Relaxed point defects in Ba4TaN4 (P-1)

Each is one defect in a periodic cell, named by the atoms that it adds and removes. Nearby atoms may have rearranged, and its site needn't be the most stable one. Unless it was free, the lattice is the bulk crystal's, which may come from another functional.

Ta in place of one N atom (Ba24N23Ta7, charge -2, atomic moments summing to 1.2 μB), relaxed in r2SCAN:
54
Lattice="8.7035 6.1709 -0.4397 4.5027 -2.555 -9.45 -6.6512 4.6991 -9.5413" pbc="T T T"
Ba 2.968 4.382 -17.642
N -2.029 2.219 -16.671
Ba 4.162 7.501 -15.95
Ba -0.496 4.55 -15.515
N 8.146 6.066 -15.471
N 1.558 6.455 -15.516
Ba 6.026 4.18 -15.207
Ba -1.634 2.02 -13.566
N 4.929 6.271 -13.63
Ba 2.368 5.123 -13.277
Ba 9.027 4.803 -13.232
N 6.424 3.835 -12.202
N -0.076 3.999 -12.092
Ta 5.794 5.667 -11.997
Ta -0.792 5.81 -11.942
N 7.397 6.793 -11.74
N 0.747 7.013 -11.615
Ta 3.637 -0.925 -11.506
Ba 3.363 8.129 -11.536
Ba 1.302 1.759 -11.206
Ba 8.002 1.606 -11.114
N 5.164 0.323 -10.981
N 4.429 5.778 -10.559
N -2.163 5.803 -10.547
N 2.134 -0.975 -10.281
Ba 4.431 3.167 -10.171
Ba -1.783 3.042 -9.911
Ba -4.753 5.235 -9.625
Ba 8.37 5.318 -9.533
Ba 1.662 5.581 -9.392
Ta 5.742 0.867 -9.123
N 4.339 8.993 -9.078
N 9.117 2.636 -8.868
N 1.974 2.81 -8.874
Ba 5.301 6.55 -8.137
N 1.306 8.005 -8.066
Ba 2.955 -0.132 -7.808
N -0.865 1.634 -7.662
Ta 2.88 9.141 -7.74
Ta 7.615 2.618 -7.621
Ta 0.697 2.808 -7.401
N 6.966 4.4 -7.216
N 0.031 4.628 -7.153
Ba 4.079 3.087 -6.32
Ba -2.491 3.484 -6.097
N 1.577 2.166 -5.761
Ba 8.343 6.423 -5.777
Ba 6.994 3.69 -4.339
N 5.062 1.71 -4.095
Ba 0.505 4.084 -4.082
N -1.547 2.253 -3.77
Ba 2.567 0.985 -3.462
N 8.561 6.015 -2.707
Ba 6.982 4.96 -0.622

Ta in place of one N atom (Ba24N23Ta7, charge -4), loosely relaxed in r2SCAN:
54
Lattice="8.7035 6.1709 -0.4397 4.5027 -2.555 -9.45 -6.6512 4.6991 -9.5413" pbc="T T T"
Ba 2.956 4.402 -17.619
N -2.046 2.211 -16.687
Ba 4.154 7.488 -15.947
Ba -0.498 4.568 -15.545
N 1.531 6.439 -15.545
N 8.112 6.088 -15.436
Ba 6.039 4.196 -15.164
N 4.949 6.291 -13.622
Ba -1.64 2.066 -13.547
Ba 9.055 4.835 -13.209
Ba 2.371 5.158 -13.237
N 6.473 3.869 -12.206
N -0.061 4.031 -12.031
Ta 5.801 5.683 -11.985
Ta -0.795 5.834 -11.925
N 7.39 6.826 -11.728
N 0.727 7.055 -11.6
Ta 3.667 -0.908 -11.502
Ba 3.355 8.143 -11.51
Ba 1.283 1.785 -11.175
Ba 8.015 1.619 -11.117
N 5.241 0.329 -11.04
N 4.418 5.767 -10.563
N -2.143 5.822 -10.513
N 2.147 -0.988 -10.296
Ba 4.358 3.088 -10.322
Ba -1.785 3.07 -9.891
Ba -4.739 5.212 -9.634
Ba 8.375 5.318 -9.54
Ba 1.647 5.556 -9.395
Ta 5.722 0.874 -9.147
N 4.375 8.987 -9.015
N 9.145 2.625 -8.868
N 2.002 2.803 -8.831
Ba 5.314 6.483 -8.148
N 1.327 7.977 -8.062
Ba 2.957 -0.167 -7.812
N -0.876 1.584 -7.668
Ta 2.878 9.137 -7.725
Ta 7.621 2.619 -7.648
Ta 0.677 2.774 -7.407
N 6.985 4.404 -7.216
N 0.003 4.594 -7.196
Ba 4.033 3.063 -6.392
Ba -2.524 3.436 -6.103
N 1.542 2.162 -5.758
Ba 8.37 6.374 -5.753
Ba 6.949 3.678 -4.383
Ba 0.463 4.103 -4.153
N 5.063 1.719 -4.087
N -1.519 2.229 -3.775
Ba 2.561 1.05 -3.426
N 8.592 6.033 -2.668
Ba 6.989 4.952 -0.636

Ta in place of one N atom (Ba24N23Ta7, charge -1, atomic moments summing to 1.7 μB), relaxed in r2SCAN:
54
Lattice="8.7035 6.1709 -0.4397 4.5027 -2.555 -9.45 -6.6512 4.6991 -9.5413" pbc="T T T"
Ba 2.99 4.376 -17.648
N -2.004 2.231 -16.623
Ba 4.16 7.483 -15.943
N 8.165 6.046 -15.475
N 1.551 6.462 -15.522
Ba -0.467 4.552 -15.413
Ba 6.024 4.173 -15.202
Ba -1.661 2.004 -13.566
N 4.932 6.268 -13.632
Ba 2.381 5.141 -13.278
Ba 9.044 4.796 -13.239
N 6.429 3.832 -12.207
N -0.09 4.01 -12.128
Ta 5.806 5.668 -12.003
Ta -0.802 5.819 -11.939
N 7.413 6.786 -11.749
N 0.736 7.019 -11.602
Ta 3.66 -0.919 -11.484
Ba 3.364 8.135 -11.525
Ba 1.288 1.766 -11.222
Ba 7.985 1.571 -11.132
N 5.21 0.321 -10.966
N 10.84 5.182 -10.721
N 4.446 5.786 -10.563
N -2.174 5.81 -10.537
Ba 4.395 3.193 -10.236
Ba -1.792 3.042 -9.91
Ba -4.761 5.246 -9.609
Ba 8.353 5.314 -9.556
Ba 1.659 5.601 -9.378
Ta 5.656 0.872 -9.078
N 4.319 8.995 -9.087
N 9.078 2.606 -8.901
N 1.963 2.829 -8.9
Ba 5.289 6.557 -8.119
N 1.284 8.029 -8.048
Ba 2.931 -0.159 -7.823
N -0.861 1.634 -7.658
Ta 2.88 9.144 -7.728
Ta 7.603 2.62 -7.623
Ta 0.702 2.814 -7.412
N 6.958 4.396 -7.236
N 0.027 4.631 -7.149
Ba 4.118 3.091 -6.374
Ba -2.473 3.498 -6.073
N 1.601 2.165 -5.785
Ba 8.328 6.433 -5.79
Ba 7.002 3.695 -4.326
N 5.057 1.721 -4.094
Ba 0.558 4.054 -4.082
N -1.516 2.257 -3.751
Ba 2.557 0.949 -3.499
N 8.597 6.026 -2.672
Ba 6.976 4.942 -0.629

Ta in place of one N atom (Ba24N23Ta7, charge -3, atomic moments summing to 0.9 μB), loosely relaxed in r2SCAN:
54
Lattice="8.7035 6.1709 -0.4397 4.5027 -2.555 -9.45 -6.6512 4.6991 -9.5413" pbc="T T T"
Ba 2.983 4.384 -17.619
N -2.033 2.214 -16.681
Ba 4.14 7.517 -15.96
Ba -0.519 4.525 -15.516
N 1.541 6.429 -15.545
N 8.151 6.092 -15.443
Ba 6.031 4.183 -15.214
Ba -1.691 2.045 -13.558
N 4.925 6.267 -13.634
Ba 2.368 5.151 -13.275
Ba 9.016 4.799 -13.228
N 6.431 3.827 -12.194
N -0.066 4.024 -12.071
Ta 5.799 5.661 -12.006
Ta -0.789 5.838 -11.947
N 7.394 6.795 -11.747
N 0.755 7.033 -11.637
Ta 3.634 -0.911 -11.499
Ba 3.37 8.149 -11.535
Ba 1.301 1.762 -11.207
Ba 8.035 1.521 -11.11
N 5.179 0.331 -10.981
N 10.828 5.192 -10.721
N 4.428 5.781 -10.576
N -2.121 5.867 -10.521
Ba 4.479 3.197 -10.094
Ba -1.767 3.076 -9.916
Ba -4.709 5.216 -9.659
Ba 8.357 5.313 -9.538
Ba 1.656 5.579 -9.404
Ta 5.691 0.847 -9.102
N 4.364 9.003 -9.04
N 9.093 2.61 -8.894
N 1.966 2.809 -8.896
Ba 5.3 6.557 -8.161
N 1.326 7.998 -8.066
Ba 2.946 -0.121 -7.797
N -0.861 1.626 -7.661
Ta 7.578 2.577 -7.651
Ta 2.892 9.147 -7.725
Ta 0.697 2.806 -7.413
N 6.917 4.361 -7.266
N 0.021 4.627 -7.165
Ba 4.071 3.112 -6.283
Ba -2.497 3.485 -6.095
N 1.571 2.146 -5.782
Ba 8.332 6.412 -5.786
Ba 7.044 3.693 -4.356
N 5.054 1.727 -4.097
Ba 0.543 4.071 -4.068
N -1.55 2.273 -3.76
Ba 2.562 0.907 -3.448
N 8.559 6.032 -2.679
Ba 6.987 4.954 -0.619

Ta in place of one N atom (Ba24N23Ta7, charge +1, atomic moments summing to 0.1 μB), relaxed in r2SCAN:
54
Lattice="8.7035 6.1709 -0.4397 4.5027 -2.555 -9.45 -6.6512 4.6991 -9.5413" pbc="T T T"
Ba 3.115 4.37 -17.504
N -1.905 2.274 -16.509
Ba 4.113 7.481 -15.996
N 8.219 5.932 -15.559
N 1.421 6.364 -15.625
Ba 6.097 4.152 -15.16
Ba -0.546 4.571 -15.214
N 4.99 6.262 -13.703
Ba -1.548 1.921 -13.567
Ba 4.902 1.582 -13.356
Ba 9.04 4.826 -13.171
Ba 2.407 5.181 -13.225
N 6.4 3.853 -12.158
N -0.138 4.066 -12.123
Ta 5.786 5.691 -12.014
Ta -0.795 5.886 -11.902
N 7.414 6.769 -11.712
N 0.798 7.04 -11.685
Ba 3.354 8.241 -11.606
N 5.498 -0.118 -11.275
Ba 8.013 1.54 -11.255
Ba 1.466 1.793 -11.026
N 10.863 5.024 -10.747
N 4.367 5.88 -10.634
N -2.078 5.909 -10.421
Ba -1.723 3.064 -9.927
Ta 5.245 0.878 -9.677
Ba 4.68 3.534 -9.692
Ba 8.394 5.25 -9.541
Ba 1.686 5.675 -9.401
Ba -4.547 5.434 -9.241
N 4.213 9.045 -9.171
N 8.988 2.497 -8.935
N 2.083 2.989 -8.727
Ba 5.326 6.727 -8.211
N 1.217 8.079 -8.001
Ba 3.047 -0.147 -7.899
Ta 7.449 2.402 -7.787
N -0.807 1.702 -7.681
Ta 2.855 9.151 -7.734
N 6.711 4.159 -7.512
Ta 0.732 2.904 -7.324
N 0.035 4.706 -7.064
Ba 4.03 3.127 -6.213
Ba -2.467 3.499 -6.017
Ba 8.302 6.457 -5.864
N 1.555 2.248 -5.65
Ba 7.001 3.679 -4.43
N 4.997 1.808 -4.029
N -1.576 2.196 -3.749
Ba 2.517 0.845 -3.508
N 8.42 5.815 -2.929
Ta -0.85 1.448 -2.111
Ba 6.943 4.853 -0.675

N in place of one Ba atom (Ba23N25Ta6, charge -1), loosely relaxed in r2SCAN:
54
Lattice="8.7035 6.1709 -0.4397 4.5027 -2.555 -9.45 -6.6512 4.6991 -9.5413" pbc="T T T"
Ba -0.359 3.383 -18.795
N 5.685 5.887 -17.478
Ta 7.387 6.816 -17.15
N -1.679 2.533 -16.354
N 1.9 5.844 -16.062
Ba 4.043 7.411 -15.677
N 8.161 6.042 -15.522
N 2.729 4.983 -15.393
Ba 5.539 4.433 -15.182
Ba -0.041 4.494 -15.04
Ba -1.702 1.974 -13.425
Ba 8.916 4.823 -13.322
N 4.974 6.618 -13.26
N 2.76 -0.047 -13.195
N 6.178 3.761 -12.335
Ta -0.939 5.784 -11.875
N -0.203 3.969 -11.826
Ta 5.756 5.603 -11.809
Ta 3.622 -0.864 -11.604
N 7.47 6.583 -11.553
N 5.277 0.192 -11.383
Ba 3.226 7.993 -11.399
N 0.368 7.125 -11.278
Ba 1.242 1.705 -11.142
N -2.524 5.789 -10.711
N 4.512 5.613 -10.263
N 2.4 -0.844 -10.064
Ba 4.774 2.71 -9.995
Ba -1.944 3.002 -9.858
Ba 1.76 5.321 -9.596
N 8.552 2.457 -9.357
Ba 8.465 5.256 -9.398
N 4.237 9.232 -9.145
N 2.147 2.642 -8.825
Ba -1.222 7.069 -8.554
Ba 5.237 6.635 -8.021
N 5.792 1.302 -7.845
Ba 3.322 0.047 -7.709
Ta 7.496 2.293 -7.702
N -0.903 1.709 -7.594
Ta 0.779 2.76 -7.396
N 0.176 4.597 -7.255
N 7.025 4.113 -7.122
Ba 4.239 3.069 -6.244
Ba -2.459 3.683 -6.188
Ba 8.113 6.418 -5.772
N 1.603 2.164 -5.717
Ba 7.212 3.531 -4.256
Ba 0.457 4.122 -4.198
N 5.135 1.618 -4.136
Ba 2.389 0.768 -3.472
N 8.354 6.008 -2.894
Ba 3.358 3.931 -2.085
Ba 6.822 5.101 -0.681

N in place of one Ba atom (Ba23N25Ta6, charge -3), loosely relaxed in r2SCAN:
54
Lattice="8.7035 6.1709 -0.4397 4.5027 -2.555 -9.45 -6.6512 4.6991 -9.5413" pbc="T T T"
Ba -0.407 3.386 -18.741
Ba 3.205 4.387 -17.552
N -2.268 2.245 -16.907
Ba 4.059 7.514 -15.83
N 8.124 6.266 -15.576
N 1.486 7.009 -15.358
Ba 6.112 4.217 -15.284
N 4.789 6.088 -13.77
Ba -1.504 2.298 -13.714
N 2.365 2.666 -13.661
Ba 4.765 1.631 -13.591
Ba 8.954 4.944 -13.362
Ba 2.039 5.156 -13.396
N 6.428 3.853 -12.143
Ta 5.677 5.664 -12.088
N -0.366 4.197 -11.884
N 7.238 6.873 -11.887
Ta -1.038 6.027 -11.719
Ba 3.256 8.249 -11.469
Ba 1.283 1.885 -11.355
N 0.505 7.195 -11.413
N 5.089 0.183 -11.34
Ba 7.75 1.402 -11.232
N 4.371 5.732 -10.595
N 2.152 -0.98 -10.358
N -2.345 6.01 -10.242
Ba 11.382 2.488 -9.954
Ba 4.792 2.952 -9.939
Ba -1.863 3.127 -9.842
Ba 8.294 5.226 -9.775
Ba 1.743 5.495 -9.575
N 4.289 9.298 -9.219
N 8.862 2.37 -8.916
N 2.266 2.756 -8.866
Ba 5.248 6.609 -8.25
N 1.474 7.903 -8.218
Ba 3.29 0.049 -8.053
N 5.906 1.237 -8.042
N -0.647 1.495 -7.898
Ta 2.85 9.258 -7.875
N 6.567 4.253 -7.795
Ta 7.375 2.48 -7.614
Ta 0.831 2.754 -7.515
N 0.085 4.568 -7.397
Ba 4.207 2.911 -6.191
Ba -2.473 3.548 -6.071
Ba 8.279 6.296 -6.075
N 1.59 2.136 -5.821
Ba 6.857 3.891 -4.136
N -1.62 1.843 -4.016
N 4.694 2.167 -3.686
Ba 2.327 0.904 -3.522
N 8.545 5.845 -2.689
Ta -0.898 1.475 -2.24

N in place of one Ba atom (Ba23N25Ta6, charge -5), loosely relaxed in r2SCAN:
54
Lattice="8.7035 6.1709 -0.4397 4.5027 -2.555 -9.45 -6.6512 4.6991 -9.5413" pbc="T T T"
Ba -0.251 3.386 -18.368
N 6.337 8.288 -17.245
N 1.405 3.374 -16.43
Ba 4.021 7.44 -15.713
N 8.151 6.137 -15.564
Ba 6.101 4.218 -15.21
Ba 0.762 4.814 -14.491
Ba -1.606 2.06 -13.648
N 5.107 6.345 -13.626
Ba 9.057 4.974 -13.31
N 6.448 3.82 -12.105
Ta 5.802 5.665 -11.955
Ta -0.986 5.889 -11.776
N -0.201 4.096 -11.667
N 7.413 6.791 -11.707
Ta 3.693 -1.005 -11.553
Ba 3.19 8.079 -11.486
N 5.242 0.197 -11.299
N 0.334 7.267 -11.304
Ba 7.802 1.405 -11.173
Ba 1.304 1.803 -11.084
N -2.533 5.906 -10.592
N 4.501 5.774 -10.465
N 2.294 -0.897 -10.158
Ba 11.406 2.523 -9.876
Ba 4.81 2.958 -9.905
Ba -1.945 3.064 -9.843
Ba 1.778 5.399 -9.662
Ba 8.392 5.278 -9.61
N 4.229 9.205 -9.262
N 8.801 2.431 -8.933
N 2.307 2.705 -8.791
Ba -1.244 6.848 -8.339
N 1.584 7.773 -8.227
Ba 5.233 6.657 -8.143
Ta 2.857 9.173 -7.854
Ba 3.351 0.005 -7.812
N 5.82 1.402 -7.814
N -0.705 1.616 -7.81
N 6.593 4.38 -7.711
Ta 7.357 2.598 -7.575
Ta 0.873 2.746 -7.429
N 0.305 4.583 -7.206
Ba -2.468 3.673 -6.227
Ba 4.192 2.971 -6.145
Ba 8.252 6.395 -5.899
N 8.133 2.476 -5.794
N 1.598 2.042 -5.748
Ba 0.393 4.095 -4.109
N 4.98 1.669 -3.991
Ba 6.874 3.878 -4.046
N -1.566 2.118 -3.806
Ba 2.401 0.828 -3.324
N 8.491 5.872 -2.739

N in place of one Ba atom (Ba23N25Ta6, charge -4, atomic moments summing to 0.3 μB), relaxed in r2SCAN:
54
Lattice="8.7035 6.1709 -0.4397 4.5027 -2.555 -9.45 -6.6512 4.6991 -9.5413" pbc="T T T"
Ba -0.216 3.401 -18.33
N 6.348 8.295 -17.25
N 1.452 3.371 -16.366
Ba 4.015 7.446 -15.717
N 8.15 6.159 -15.541
Ba 6.116 4.21 -15.232
Ba 0.773 4.848 -14.476
N 5.072 6.307 -13.651
Ba -1.64 2.063 -13.644
Ba 9.039 4.955 -13.309
N 6.419 3.801 -12.133
Ta 5.783 5.646 -11.976
Ta -0.979 5.877 -11.779
N -0.194 4.074 -11.716
N 7.406 6.77 -11.745
Ta 3.683 -0.979 -11.546
Ba 3.177 8.088 -11.456
N 5.252 0.201 -11.302
N 0.344 7.252 -11.306
Ba 7.806 1.391 -11.174
Ba 1.313 1.799 -11.088
N -2.513 5.887 -10.579
N 4.487 5.764 -10.482
N 2.297 -0.877 -10.14
Ba 11.409 2.532 -9.875
Ba 4.826 2.936 -9.898
Ba -1.924 3.05 -9.863
Ba 1.779 5.394 -9.659
Ba 8.382 5.279 -9.615
N 4.269 9.217 -9.229
N 8.803 2.434 -8.93
N 2.313 2.699 -8.79
Ba -1.22 6.846 -8.338
N 1.617 7.774 -8.245
Ba 5.212 6.631 -8.149
Ba 3.352 0.003 -7.803
N 5.826 1.389 -7.796
N -0.687 1.603 -7.823
Ta 2.871 9.184 -7.846
N 6.586 4.373 -7.722
Ta 7.359 2.598 -7.572
Ta 0.876 2.752 -7.433
N 0.296 4.585 -7.228
Ba -2.48 3.633 -6.269
Ba 4.193 2.967 -6.143
Ba 8.231 6.416 -5.889
N 8.136 2.495 -5.79
N 1.577 2.081 -5.725
Ba 0.375 4.097 -4.12
N 4.968 1.684 -3.976
Ba 6.864 3.882 -4.041
N -1.587 2.189 -3.784
Ba 2.394 0.819 -3.306
N 8.46 5.895 -2.763

N in place of one Ta atom (Ba24N25Ta5, charge -2), loosely relaxed in r2SCAN:
54
Lattice="8.7035 6.1709 -0.4397 4.5027 -2.555 -9.45 -6.6512 4.6991 -9.5413" pbc="T T T"
Ba 3.026 4.698 -17.744
N -1.631 2.427 -16.607
Ba 4.06 7.362 -15.878
N 8.309 5.977 -15.694
Ba -0.267 4.863 -15.313
Ba 6.154 4.276 -15.236
N 2.025 6.131 -14.979
Ba -1.537 1.989 -13.628
N 5.188 6.228 -13.639
Ba 9.09 4.851 -13.258
Ba 2.507 4.896 -12.933
N 6.518 3.751 -12.127
N -0.269 4.02 -12.118
Ta 5.874 5.593 -11.941
Ta -0.848 5.857 -11.896
Ba 3.358 8.115 -11.725
Ta 3.71 -0.909 -11.582
N 7.427 6.73 -11.569
N 0.767 6.949 -11.564
N 5.185 0.313 -11.176
Ba 1.195 1.62 -11.003
N 4.39 5.653 -10.617
N -2.274 5.862 -10.51
N 2.281 -0.945 -10.214
Ba 4.719 2.88 -9.964
Ba -1.864 3.081 -9.925
N 9.15 2.173 -9.542
Ba 8.383 4.569 -9.458
Ba -4.823 5.703 -9.5
N 4.206 9.144 -9.383
Ba 1.768 5.609 -9.349
N 2.056 2.787 -8.822
Ba 5.372 6.579 -8.336
N 1.292 8.198 -8.053
Ba 3.203 0.057 -7.883
Ta 2.953 9.255 -7.857
N 5.27 1.746 -7.628
N -0.949 1.812 -7.629
N 6.158 3.935 -7.644
Ta 0.718 2.828 -7.374
N 6.25 2.635 -7.258
N 0.241 4.682 -7.072
Ba -2.494 3.607 -6.132
Ba 3.866 3.281 -6.045
Ba 8.12 6.51 -5.845
N 1.471 2.093 -5.706
Ba 7.249 3.392 -4.682
Ba 0.393 4.16 -4.103
N 5.028 1.839 -4.029
N -1.582 2.248 -3.823
Ba 2.453 0.759 -3.576
N 8.728 6.055 -2.823
Ba 3.433 3.866 -2.061
Ba 7.092 4.87 -0.826
